Relaxed structures from a DFT study of Zn on W's site in free-standing monolayer 2H-WSe2

They can include metastable forms and reference structures, such as a clean host or a free molecule. Learned potentials proposed many of the starting structures, and made any amorphous part.

A slab (Se72W35Zn, charge +1, net moment 1 μB), relaxed in r2SCAN+rVV10:
108
Lattice="19.7951 0 0 -9.8975 17.143 0 0 0 19" pbc="T T F"
Se -8.036 16.072 7.697
Se 8.043 16.075 7.707
Se -6.526 13.26 7.818
Se 6.527 13.262 7.82
Se 9.897 13.291 7.798
Se -4.864 16.172 7.839
Se 4.868 16.173 7.844
Se 3.242 1.912 7.944
Se 6.591 1.915 7.899
Se 9.899 1.909 7.896
Se 13.207 1.915 7.902
Se 16.555 1.91 7.95
Se -1.65 4.82 7.923
Se 1.651 4.822 7.921
Se 4.942 4.757 7.911
Se 8.246 4.756 7.903
Se 11.552 4.756 7.904
Se 14.855 4.756 7.914
Se -3.298 7.625 7.908
Se 0 7.635 7.919
Se 3.299 7.626 7.907
Se 6.594 7.602 7.889
Se 9.898 7.599 7.884
Se 13.203 7.601 7.89
Se -4.928 10.45 7.876
Se 8.236 10.442 7.857
Se 11.56 10.442 7.857
Se -1.641 10.472 7.893
Se 1.643 10.472 7.893
Se 4.93 10.45 7.876
Se -3.268 13.315 7.876
Se 0.001 13.328 7.886
Se 3.27 13.316 7.877
Se -1.632 16.193 7.893
Se 1.634 16.193 7.894
Se 0.001 2.016 7.984
Zn 9.904 16.939 9.068
W -8.192 14.204 9.435
W 8.193 14.204 9.439
W 8.247 8.559 9.545
W 11.549 8.559 9.545
W -6.584 11.405 9.526
W 6.585 11.405 9.527
W 9.898 11.411 9.5
W -4.93 14.274 9.518
W 4.931 14.274 9.521
W -6.499 17.074 9.509
W 6.501 17.073 9.518
W 6.61 0 9.554
W 9.898 0.008 9.563
W 13.186 0 9.557
W 8.249 2.85 9.568
W 11.548 2.85 9.569
W 4.943 2.854 9.578
W 14.853 2.853 9.582
W -1.642 2.995 9.648
W 1.644 2.996 9.645
W -3.309 5.736 9.589
W 3.31 5.736 9.587
W 6.595 5.712 9.569
W 9.898 5.709 9.563
W 13.202 5.711 9.571
W 0.001 5.752 9.605
W -1.653 8.588 9.576
W 1.654 8.589 9.576
W 4.957 8.57 9.561
W 14.839 8.57 9.562
W -3.294 11.419 9.551
W 0.001 11.432 9.562
W 3.295 11.419 9.552
W -1.639 14.281 9.554
W 1.64 14.281 9.555
Se -8.266 16.202 11.017
Se 8.263 16.198 11.025
Se 9.899 13.352 11.113
Se 3.273 1.857 11.216
Se 6.597 1.897 11.234
Se 9.898 1.904 11.238
Se 13.198 1.897 11.237
Se 16.524 1.858 11.221
Se 4.957 4.758 11.246
Se 8.251 4.759 11.231
Se 11.545 4.759 11.232
Se 14.84 4.759 11.248
Se -3.314 7.649 11.244
Se 3.315 7.648 11.243
Se 6.609 7.622 11.229
Se 9.898 7.621 11.219
Se 13.187 7.622 11.229
Se -4.954 10.479 11.218
Se -1.652 10.494 11.234
Se 1.653 10.493 11.234
Se 4.955 10.478 11.218
Se 8.258 10.479 11.191
Se 11.539 10.48 11.19
Se -6.598 13.321 11.174
Se -3.3 13.328 11.207
Se 0 13.335 11.229
Se 3.3 13.327 11.209
Se 6.598 13.32 11.177
Se -4.913 16.156 11.215
Se -1.644 16.186 11.224
Se 1.643 16.186 11.225
Se 4.911 16.156 11.22
Se 0.002 2.101 11.303
Se -1.673 4.869 11.301
Se 1.676 4.869 11.3
Se 0.001 7.667 11.254

A slab (Se72W35Zn, charge +1, net moment 3 μB), relaxed in r2SCAN+rVV10:
108
Lattice="19.7951 0 0 -9.8975 17.143 0 0 0 19" pbc="T T F"
Se 3.313 1.927 7.841
Se 6.612 1.913 7.836
Se 9.908 1.908 7.83
Se 13.215 1.903 7.834
Se 0.039 2.042 7.843
Se -1.648 4.837 7.809
Se 1.674 4.844 7.813
Se 4.964 4.778 7.833
Se 8.26 4.762 7.834
Se 11.56 4.757 7.838
Se 14.86 4.752 7.833
Se -3.303 7.637 7.836
Se 3.307 7.643 7.83
Se 6.606 7.616 7.832
Se 9.905 7.611 7.834
Se 13.202 7.612 7.83
Se 0.001 7.653 7.834
Se -4.952 10.478 7.834
Se -1.655 10.49 7.83
Se 1.64 10.486 7.831
Se 4.937 10.463 7.83
Se 8.244 10.457 7.832
Se 11.551 10.462 7.835
Se -6.578 13.32 7.806
Se -3.301 13.338 7.84
Se -0.011 13.338 7.829
Se 3.275 13.322 7.834
Se 6.544 13.277 7.809
Se 9.889 13.311 7.841
Se 8.16 16.09 7.847
Se -4.929 16.184 7.809
Se -1.65 16.198 7.834
Se 1.637 16.192 7.836
Se 4.893 16.157 7.807
Se 16.559 1.872 7.868
Se -8.251 16.188 7.905
W 3.389 0.013 9.5
W 6.596 0.002 9.501
W 9.894 0.01 9.501
Zn 19.683 0.077 9.498
W 11.56 2.848 9.501
W 14.87 2.848 9.5
W 4.968 2.875 9.501
W 8.264 2.859 9.501
W -1.614 2.99 9.5
W 1.714 2.987 9.5
W -3.296 5.728 9.5
W 6.611 5.719 9.501
W 9.908 5.71 9.501
W 13.213 5.711 9.5
W 0.005 5.751 9.5
W 3.316 5.75 9.501
W -1.652 8.594 9.501
W 1.655 8.59 9.501
W 4.955 8.572 9.501
W 8.252 8.561 9.501
W 11.557 8.559 9.501
W 14.838 8.575 9.501
W -6.598 11.432 9.5
W -3.303 11.43 9.501
W -0.009 11.438 9.501
W 3.29 11.421 9.5
W 6.58 11.402 9.5
W 9.895 11.404 9.5
W 8.171 14.165 9.499
W 11.588 14.198 9.499
W -4.96 14.295 9.5
W -1.649 14.294 9.501
W 1.633 14.283 9.5
W 4.926 14.27 9.499
W 3.296 17.138 9.499
W 6.507 17.053 9.499
Se 16.559 1.872 11.13
Se -8.252 16.189 11.093
Se 3.312 1.927 11.159
Se 6.612 1.912 11.166
Se 9.909 1.908 11.172
Se 13.216 1.903 11.166
Se 0.039 2.042 11.155
Se -1.648 4.837 11.191
Se 1.673 4.843 11.188
Se 4.964 4.777 11.169
Se 8.26 4.763 11.168
Se 11.56 4.757 11.164
Se 14.86 4.752 11.167
Se -3.303 7.637 11.165
Se 3.307 7.643 11.172
Se 6.606 7.617 11.17
Se 9.905 7.611 11.168
Se 13.202 7.612 11.171
Se 0.001 7.653 11.167
Se -4.952 10.478 11.167
Se -1.655 10.49 11.172
Se 1.641 10.486 11.17
Se 4.937 10.464 11.171
Se 8.245 10.458 11.168
Se 11.551 10.463 11.166
Se -6.578 13.321 11.194
Se -3.301 13.338 11.161
Se -0.01 13.338 11.172
Se 3.276 13.322 11.165
Se 6.544 13.278 11.19
Se 9.888 13.312 11.158
Se 8.161 16.092 11.15
Se -4.93 16.184 11.192
Se -1.65 16.198 11.167
Se 1.638 16.192 11.164
Se 4.893 16.157 11.191

A slab (Se72W35Zn, charge +1, net moment 5 μB), relaxed in r2SCAN+rVV10:
108
Lattice="19.7951 0 0 -9.8975 17.143 0 0 0 19" pbc="T T F"
Se 3.308 1.909 7.842
Se 6.61 1.907 7.831
Se 9.9 1.907 7.829
Se 13.19 1.906 7.834
Se 16.493 1.906 7.846
Se -1.651 4.814 7.802
Se 1.655 4.814 7.801
Se 4.958 4.768 7.832
Se 8.253 4.763 7.832
Se 11.547 4.762 7.833
Se 14.842 4.767 7.834
Se -3.302 7.626 7.832
Se 0.002 7.635 7.836
Se 3.305 7.626 7.832
Se 6.603 7.617 7.829
Se 9.899 7.616 7.833
Se 13.196 7.617 7.829
Se -4.943 10.468 7.832
Se -1.645 10.477 7.829
Se 1.648 10.477 7.829
Se 4.945 10.467 7.832
Se 8.247 10.467 7.833
Se 11.551 10.467 7.833
Se -6.553 13.304 7.801
Se -3.283 13.324 7.836
Se 0.002 13.33 7.829
Se 3.286 13.324 7.838
Se 6.555 13.302 7.803
Se 9.898 13.327 7.844
Se -4.899 16.167 7.801
Se -1.638 16.19 7.831
Se 1.642 16.19 7.833
Se 4.902 16.166 7.803
Se 0.002 1.976 7.889
Se -8.184 16.155 7.886
Se 8.182 16.152 7.888
W 9.899 0.006 9.499
W 4.964 2.864 9.497
W 8.256 2.857 9.498
W 11.543 2.857 9.499
W 14.836 2.863 9.5
W -1.697 2.971 9.5
W 1.702 2.971 9.499
W -3.296 5.723 9.499
W 0.002 5.724 9.499
W 3.301 5.723 9.498
W 6.604 5.718 9.498
W 9.9 5.714 9.498
W 13.196 5.719 9.499
W -1.653 8.58 9.499
W 1.656 8.58 9.499
W 4.956 8.567 9.499
W 8.247 8.566 9.499
W 11.551 8.566 9.499
W 14.842 8.568 9.499
W -6.588 11.424 9.498
W -3.292 11.419 9.498
W 0.001 11.428 9.499
W 3.295 11.418 9.5
W 6.59 11.423 9.5
W 9.898 11.414 9.499
W -8.172 14.187 9.498
W 8.174 14.184 9.5
W -4.938 14.28 9.498
W -1.637 14.285 9.498
W 1.64 14.285 9.5
W 4.941 14.28 9.501
Zn -9.897 17.14 9.496
W -6.474 17.129 9.497
W -3.289 17.137 9.498
W 3.292 17.137 9.501
W 6.474 17.128 9.501
Se 0.003 1.978 11.11
Se -8.185 16.157 11.109
Se 8.184 16.152 11.112
Se 3.309 1.909 11.153
Se 6.61 1.907 11.164
Se 9.899 1.907 11.169
Se 13.189 1.907 11.166
Se 16.493 1.907 11.155
Se -1.651 4.814 11.197
Se 1.656 4.814 11.196
Se 4.958 4.768 11.164
Se 8.252 4.763 11.164
Se 11.547 4.763 11.165
Se 14.841 4.768 11.166
Se -3.302 7.627 11.166
Se 0.002 7.635 11.161
Se 3.306 7.626 11.165
Se 6.603 7.617 11.168
Se 9.899 7.616 11.164
Se 13.196 7.618 11.169
Se -4.943 10.468 11.165
Se -1.646 10.477 11.169
Se 1.648 10.477 11.169
Se 4.945 10.466 11.166
Se 8.247 10.466 11.165
Se 11.551 10.467 11.164
Se -6.553 13.304 11.195
Se -3.283 13.325 11.161
Se 0.001 13.329 11.169
Se 3.285 13.323 11.162
Se 6.555 13.302 11.198
Se 9.899 13.327 11.154
Se -4.9 16.168 11.194
Se -1.639 16.19 11.165
Se 1.641 16.19 11.167
Se 4.901 16.166 11.199

A slab (Se72W35Zn, charge +1, net moment 1 μB), relaxed in HSE06:
108
Lattice="19.7233 0 0 -9.8616 17.0809 0 0 0 19" pbc="T T F"
Se 6.569 1.898 7.836
Se 9.862 1.899 7.833
Se 13.155 1.898 7.836
Se 0 2.07 7.842
Se 4.93 4.74 7.837
Se 8.217 4.74 7.839
Se 11.506 4.74 7.839
Se 14.793 4.741 7.837
Se -1.657 4.839 7.81
Se 1.657 4.838 7.809
Se -3.296 7.613 7.835
Se 0 7.63 7.836
Se 3.296 7.613 7.835
Se 6.577 7.584 7.833
Se 9.862 7.581 7.836
Se 13.147 7.584 7.833
Se -4.924 10.428 7.832
Se -1.641 10.448 7.832
Se 1.642 10.448 7.832
Se 4.924 10.428 7.832
Se 8.215 10.421 7.837
Se 11.509 10.421 7.837
Se -6.539 13.243 7.824
Se 6.538 13.243 7.823
Se -3.274 13.275 7.837
Se 0 13.285 7.832
Se 3.274 13.275 7.837
Se 9.862 13.266 7.847
Se -8.136 16.068 7.843
Se -4.877 16.107 7.815
Se -1.634 16.132 7.838
Se 1.634 16.131 7.838
Se 4.877 16.107 7.815
Se 8.137 16.068 7.845
Se 3.241 1.878 7.872
Se 16.481 1.879 7.872
Zn -0.001 0.023 9.505
W 6.582 -0.001 9.5
W 9.862 0.008 9.5
W 13.141 -0.001 9.5
W 4.927 2.844 9.5
W 8.217 2.839 9.5
W 11.506 2.839 9.5
W 14.796 2.845 9.5
W -1.642 3.006 9.501
W 1.642 3.007 9.5
W -3.295 5.719 9.5
W 0 5.736 9.5
W 3.295 5.718 9.5
W 6.569 5.691 9.5
W 9.861 5.687 9.5
W 13.154 5.691 9.5
W 4.939 8.541 9.5
W 8.216 8.527 9.5
W 11.507 8.527 9.5
W 14.784 8.541 9.5
W -1.648 8.562 9.5
W 1.649 8.561 9.5
W -6.56 11.363 9.5
W -3.283 11.38 9.5
W 0 11.393 9.5
W 3.283 11.38 9.5
W 6.56 11.364 9.5
W 9.862 11.362 9.5
W -8.165 14.146 9.501
W 8.165 14.146 9.501
W -4.913 14.225 9.5
W -1.635 14.23 9.5
W 1.635 14.23 9.5
W 4.913 14.224 9.5
W -6.488 17 9.5
W 6.489 17.001 9.5
Se 3.242 1.878 11.128
Se 16.481 1.879 11.129
Se 6.569 1.898 11.164
Se 9.862 1.899 11.167
Se 13.154 1.898 11.164
Se 0 2.073 11.161
Se 4.93 4.741 11.163
Se 8.217 4.74 11.16
Se 11.506 4.74 11.16
Se 14.793 4.741 11.163
Se -1.657 4.839 11.191
Se 1.657 4.839 11.191
Se -3.296 7.613 11.164
Se 0 7.63 11.163
Se 3.296 7.613 11.164
Se 6.577 7.584 11.166
Se 9.862 7.581 11.163
Se 13.147 7.584 11.166
Se -4.923 10.428 11.168
Se -1.641 10.448 11.167
Se 1.642 10.448 11.167
Se 4.924 10.428 11.167
Se 8.215 10.421 11.164
Se 11.509 10.42 11.164
Se -6.538 13.242 11.177
Se 6.538 13.242 11.177
Se -3.273 13.275 11.162
Se 0 13.285 11.168
Se 3.273 13.275 11.163
Se 9.862 13.266 11.154
Se -8.134 16.067 11.161
Se -4.877 16.107 11.186
Se -1.634 16.132 11.162
Se 1.634 16.131 11.162
Se 4.877 16.107 11.185
Se 8.136 16.067 11.158

A slab (Se72W35Zn, charge +1, net moment 1 μB), relaxed in HSE06:
108
Lattice="19.7233 0 0 -9.8616 17.0809 0 0 0 19" pbc="T T F"
Se 6.569 1.895 7.837
Se 9.862 1.896 7.834
Se 13.155 1.895 7.837
Se 0 2.07 7.84
Se 4.93 4.738 7.837
Se 8.218 4.737 7.841
Se 11.506 4.737 7.841
Se 14.793 4.738 7.837
Se -1.657 4.837 7.809
Se 1.658 4.837 7.809
Se -3.296 7.611 7.837
Se 0 7.628 7.837
Se 3.296 7.611 7.837
Se 6.577 7.582 7.835
Se 9.862 7.578 7.838
Se 13.147 7.582 7.835
Se -4.924 10.426 7.834
Se -1.641 10.446 7.834
Se 1.642 10.446 7.834
Se 4.924 10.426 7.834
Se 8.215 10.418 7.839
Se 11.509 10.418 7.839
Se -6.538 13.24 7.826
Se 6.539 13.24 7.826
Se -3.274 13.273 7.839
Se 0 13.283 7.834
Se 3.274 13.273 7.839
Se 9.862 13.264 7.85
Se -8.136 16.065 7.845
Se -4.877 16.104 7.817
Se -1.634 16.129 7.84
Se 1.634 16.129 7.84
Se 4.877 16.104 7.816
Se 8.137 16.065 7.845
Se 3.243 1.876 7.872
Se 16.481 1.876 7.872
Zn 0.001 0.023 9.504
W 9.862 0.005 9.502
W 4.927 2.842 9.501
W 8.217 2.836 9.501
W 11.506 2.836 9.501
W 14.797 2.842 9.5
W -1.642 3.004 9.499
W 1.642 3.004 9.5
W -3.295 5.716 9.5
W 0 5.734 9.5
W 3.295 5.716 9.5
W 6.57 5.689 9.501
W 9.862 5.685 9.502
W 13.154 5.689 9.501
W 4.939 8.538 9.501
W 8.217 8.524 9.502
W 11.507 8.524 9.502
W 14.784 8.538 9.501
W -1.648 8.559 9.501
W 1.649 8.559 9.501
W -6.56 11.361 9.503
W -3.283 11.378 9.502
W 0 11.391 9.502
W 3.284 11.378 9.502
W 6.56 11.361 9.502
W 9.862 11.36 9.503
W -8.165 14.144 9.504
W 8.166 14.144 9.503
W -4.913 14.222 9.502
W -1.634 14.228 9.502
W 1.635 14.228 9.502
W 4.913 14.222 9.502
W -6.489 16.997 9.502
W 6.489 16.997 9.501
W -3.279 17.077 9.502
W 3.28 17.077 9.501
Se 3.242 1.877 11.129
Se 16.482 1.876 11.128
Se 6.569 1.895 11.166
Se 9.862 1.897 11.168
Se 13.155 1.895 11.165
Se 0 2.069 11.159
Se 4.93 4.738 11.164
Se 8.217 4.737 11.162
Se 11.507 4.737 11.162
Se 14.794 4.738 11.164
Se -1.657 4.836 11.191
Se 1.657 4.836 11.191
Se -3.295 7.61 11.165
Se 0 7.627 11.164
Se 3.296 7.61 11.165
Se 6.577 7.581 11.168
Se 9.862 7.578 11.166
Se 13.147 7.581 11.168
Se -4.923 10.425 11.17
Se -1.641 10.445 11.169
Se 1.642 10.445 11.169
Se 4.924 10.425 11.169
Se 8.215 10.418 11.166
Se 11.509 10.418 11.166
Se -6.537 13.24 11.18
Se 6.538 13.24 11.179
Se -3.273 13.273 11.165
Se 0 13.283 11.17
Se 3.274 13.273 11.165
Se 9.862 13.263 11.157
Se -8.135 16.064 11.161
Se -4.877 16.105 11.187
Se -1.634 16.129 11.164
Se 1.635 16.129 11.163
Se 4.878 16.105 11.187
Se 8.136 16.065 11.16

A slab (Se72W35Zn, charge +1, net moment 3 μB), relaxed in HSE06:
108
Lattice="19.7233 0 0 -9.8616 17.0809 0 0 0 19" pbc="T T F"
Se 3.305 1.92 7.847
Se 6.592 1.902 7.839
Se 9.874 1.898 7.834
Se 13.167 1.892 7.838
Se 0.043 2.045 7.843
Se 8.232 4.743 7.837
Se 11.519 4.737 7.841
Se 14.807 4.732 7.838
Se -1.642 4.82 7.812
Se 1.669 4.826 7.816
Se 4.948 4.76 7.836
Se -3.291 7.607 7.839
Se 0.002 7.623 7.837
Se 3.296 7.613 7.833
Se 6.582 7.587 7.835
Se 9.87 7.581 7.837
Se 13.155 7.581 7.834
Se -4.933 10.436 7.837
Se -1.649 10.448 7.833
Se 1.634 10.444 7.834
Se 4.917 10.421 7.832
Se 8.214 10.416 7.836
Se 11.51 10.421 7.838
Se 6.517 13.223 7.815
Se -6.552 13.269 7.809
Se -3.289 13.286 7.843
Se -0.011 13.285 7.833
Se 3.261 13.268 7.837
Se 9.852 13.258 7.847
Se 8.114 16.021 7.842
Se -4.906 16.121 7.809
Se -1.643 16.135 7.837
Se 1.629 16.128 7.839
Se 4.867 16.093 7.811
Se 16.5 1.862 7.878
Se -8.214 16.129 7.918
W 3.389 0.009 9.5
W 9.857 0.006 9.5
Zn 19.569 0.09 9.5
W 8.236 2.846 9.5
W 11.52 2.835 9.501
W 14.813 2.835 9.501
W 4.955 2.864 9.501
W -1.603 2.983 9.501
W 1.71 2.978 9.501
W -3.283 5.706 9.501
W 0.004 5.729 9.501
W 3.305 5.729 9.501
W 6.588 5.696 9.501
W 9.873 5.687 9.501
W 13.166 5.687 9.501
W 4.937 8.537 9.501
W 8.223 8.527 9.5
W 11.515 8.525 9.5
W 14.785 8.542 9.5
W -1.646 8.56 9.501
W 1.649 8.556 9.501
W -6.572 11.388 9.5
W -3.291 11.385 9.5
W -0.009 11.393 9.5
W 3.277 11.375 9.501
W 6.553 11.355 9.5
W 9.859 11.357 9.5
W 8.138 14.11 9.5
W 11.549 14.141 9.5
W -4.941 14.24 9.5
W -1.643 14.239 9.5
W 1.626 14.227 9.5
W 4.903 14.213 9.5
W 6.477 16.978 9.501
W -3.287 17.079 9.5
W 3.279 17.072 9.501
Se 16.499 1.862 11.124
Se -8.216 16.13 11.08
Se 3.305 1.92 11.154
Se 6.592 1.902 11.162
Se 9.874 1.898 11.167
Se 13.167 1.892 11.164
Se 0.043 2.046 11.16
Se 8.232 4.743 11.164
Se 11.519 4.737 11.16
Se 14.807 4.732 11.164
Se -1.642 4.821 11.19
Se 1.669 4.827 11.186
Se 4.948 4.759 11.165
Se -3.291 7.607 11.162
Se 0.002 7.623 11.164
Se 3.296 7.613 11.169
Se 6.583 7.587 11.166
Se 9.87 7.581 11.164
Se 13.155 7.581 11.167
Se -4.933 10.437 11.164
Se -1.649 10.448 11.168
Se 1.634 10.444 11.167
Se 4.917 10.421 11.169
Se 8.214 10.416 11.165
Se 11.51 10.421 11.162
Se 6.517 13.223 11.186
Se -6.552 13.269 11.191
Se -3.289 13.286 11.157
Se -0.011 13.285 11.168
Se 3.261 13.268 11.164
Se 9.852 13.258 11.153
Se 8.114 16.021 11.158
Se -4.906 16.121 11.191
Se -1.643 16.135 11.164
Se 1.629 16.128 11.162
Se 4.867 16.093 11.19

A slab (Se72W35Zn, charge +1, net moment 1 μB), relaxed in HSE06:
108
Lattice="19.7233 0 0 -9.8616 17.0809 0 0 0 19" pbc="T T F"
Se 6.567 1.897 7.833
Se 9.861 1.899 7.83
Se 13.155 1.898 7.834
Se -0.001 2.074 7.841
Se 4.928 4.74 7.835
Se 8.216 4.74 7.836
Se 11.506 4.74 7.836
Se 14.793 4.74 7.835
Se -1.658 4.838 7.81
Se 1.655 4.838 7.809
Se -3.296 7.613 7.834
Se -0.001 7.63 7.835
Se 3.295 7.613 7.833
Se 6.575 7.584 7.831
Se 9.861 7.581 7.833
Se 13.146 7.584 7.831
Se -4.925 10.428 7.83
Se -1.643 10.448 7.83
Se 1.641 10.448 7.83
Se 4.923 10.428 7.831
Se 8.214 10.421 7.835
Se 11.508 10.421 7.834
Se -6.539 13.242 7.821
Se 6.537 13.243 7.822
Se -3.275 13.276 7.835
Se -0.001 13.286 7.83
Se 3.273 13.276 7.836
Se 9.86 13.266 7.844
Se -8.135 16.066 7.838
Se -4.879 16.108 7.814
Se -1.635 16.131 7.836
Se 1.634 16.131 7.836
Se 4.878 16.108 7.815
Se 8.135 16.066 7.841
Se 3.239 1.879 7.872
Se 16.481 1.879 7.873
Zn 0.001 0.028 9.494
W 6.581 -0.001 9.498
W 9.861 0.008 9.497
W 13.141 -0.001 9.499
W 4.926 2.844 9.498
W 8.216 2.839 9.496
W 11.505 2.839 9.497
W 14.796 2.844 9.5
W -1.643 3.006 9.502
W 1.641 3.006 9.501
W -3.296 5.719 9.499
W -0.001 5.737 9.499
W 3.294 5.719 9.498
W 6.568 5.691 9.497
W 9.861 5.687 9.496
W 13.153 5.691 9.497
W 4.938 8.541 9.498
W 8.215 8.527 9.497
W 11.506 8.527 9.497
W 14.783 8.541 9.498
W -1.65 8.562 9.498
W 1.648 8.562 9.498
W -6.561 11.363 9.498
W -3.284 11.381 9.498
W -0.001 11.394 9.498
W 3.282 11.381 9.498
W 6.559 11.364 9.499
W 9.861 11.362 9.498
W -8.167 14.147 9.497
W 8.164 14.146 9.499
W -4.914 14.224 9.498
W -1.636 14.23 9.498
W 1.634 14.231 9.498
W 4.913 14.225 9.499
W -6.492 17 9.5
W 6.49 17.001 9.502
Se 3.241 1.879 11.128
Se 16.479 1.88 11.13
Se 6.568 1.898 11.162
Se 9.861 1.899 11.164
Se 13.153 1.898 11.163
Se 0 2.072 11.161
Se 4.929 4.741 11.161
Se 8.216 4.74 11.157
Se 11.505 4.74 11.158
Se 14.792 4.741 11.162
Se -1.659 4.84 11.191
Se 1.656 4.84 11.19
Se -3.297 7.614 11.163
Se -0.001 7.631 11.162
Se 3.295 7.613 11.162
Se 6.576 7.584 11.164
Se 9.86 7.58 11.161
Se 13.145 7.584 11.164
Se -4.925 10.428 11.166
Se -1.643 10.449 11.165
Se 1.641 10.449 11.166
Se 4.923 10.428 11.166
Se 8.214 10.42 11.161
Se 11.508 10.42 11.162
Se -6.54 13.243 11.174
Se 6.538 13.243 11.176
Se -3.275 13.276 11.16
Se -0.001 13.286 11.166
Se 3.273 13.276 11.161
Se 9.861 13.267 11.151
Se -8.142 16.07 11.154
Se -4.878 16.107 11.183
Se -1.635 16.132 11.159
Se 1.633 16.132 11.16
Se 4.876 16.107 11.185
Se 8.139 16.068 11.156

A slab (Se72W35Zn, net moment 2 μB), relaxed in HSE06:
108
Lattice="19.7233 0 0 -9.8616 17.0809 0 0 0 19" pbc="T T F"
Se 6.584 1.9 7.836
Se 9.869 1.899 7.835
Se 13.164 1.894 7.838
Se 0.02 2.039 7.838
Se 8.226 4.743 7.837
Se 11.514 4.739 7.841
Se 14.803 4.734 7.838
Se -1.647 4.821 7.814
Se 1.663 4.82 7.817
Se 4.939 4.754 7.835
Se -3.292 7.607 7.838
Se 0.002 7.622 7.836
Se 3.293 7.611 7.831
Se 6.579 7.588 7.835
Se 9.866 7.585 7.837
Se 13.152 7.584 7.834
Se -4.927 10.433 7.834
Se -1.646 10.446 7.832
Se 1.635 10.443 7.833
Se 4.916 10.423 7.831
Se 8.214 10.426 7.835
Se 11.508 10.428 7.836
Se 6.519 13.231 7.817
Se -6.546 13.257 7.819
Se -3.28 13.281 7.837
Se -0.007 13.283 7.832
Se 3.262 13.269 7.836
Se 8.105 16.044 7.838
Se -8.153 16.094 7.828
Se -4.892 16.121 7.819
Se -1.637 16.131 7.834
Se 1.628 16.128 7.838
Se 4.862 16.096 7.813
Se 3.289 1.901 7.851
Se 16.497 1.863 7.882
Se 9.86 13.282 7.85
W 9.858 0.004 9.499
Zn 19.702 0.011 9.479
W 8.229 2.846 9.498
W 11.515 2.838 9.499
W 14.807 2.838 9.501
W 4.944 2.857 9.497
W -1.604 2.984 9.502
W 1.688 2.969 9.497
W -3.288 5.711 9.5
W 0.001 5.732 9.499
W 3.3 5.728 9.498
W 6.581 5.695 9.498
W 9.868 5.69 9.499
W 13.162 5.689 9.499
W 4.933 8.539 9.499
W 8.22 8.533 9.498
W 11.511 8.531 9.498
W 14.787 8.542 9.499
W -1.645 8.558 9.499
W 1.648 8.556 9.499
W -6.564 11.376 9.498
W -3.285 11.383 9.498
W -0.006 11.391 9.499
W 3.276 11.376 9.499
W 6.551 11.359 9.498
W 9.86 11.371 9.497
W 8.135 14.134 9.497
W -8.162 14.175 9.493
W -4.923 14.23 9.496
W -1.639 14.234 9.498
W 1.627 14.226 9.499
W 4.898 14.214 9.499
W 6.475 16.978 9.501
W -6.496 17.062 9.493
W -3.272 17.077 9.498
W 3.271 17.073 9.5
Se 3.288 1.898 11.141
Se 16.496 1.863 11.122
Se 9.862 13.284 11.141
Se -8.165 16.102 11.149
Se 6.583 1.9 11.159
Se 9.868 1.899 11.163
Se 13.162 1.894 11.162
Se 0.02 2.036 11.155
Se 8.225 4.743 11.16
Se 11.513 4.74 11.158
Se 14.803 4.735 11.162
Se -1.647 4.824 11.187
Se 1.663 4.818 11.18
Se 4.939 4.753 11.16
Se -3.292 7.608 11.161
Se 0.002 7.622 11.162
Se 3.294 7.611 11.166
Se 6.58 7.588 11.162
Se 9.866 7.586 11.16
Se 13.151 7.585 11.163
Se -4.927 10.434 11.163
Se -1.646 10.446 11.166
Se 1.635 10.443 11.165
Se 4.917 10.423 11.166
Se 8.215 10.427 11.16
Se 11.507 10.43 11.159
Se 6.521 13.231 11.18
Se -6.548 13.26 11.172
Se -3.282 13.282 11.158
Se -0.008 13.283 11.166
Se 3.262 13.268 11.163
Se 8.11 16.046 11.152
Se -4.896 16.122 11.173
Se -1.638 16.131 11.163
Se 1.627 16.127 11.161
Se 4.861 16.095 11.186
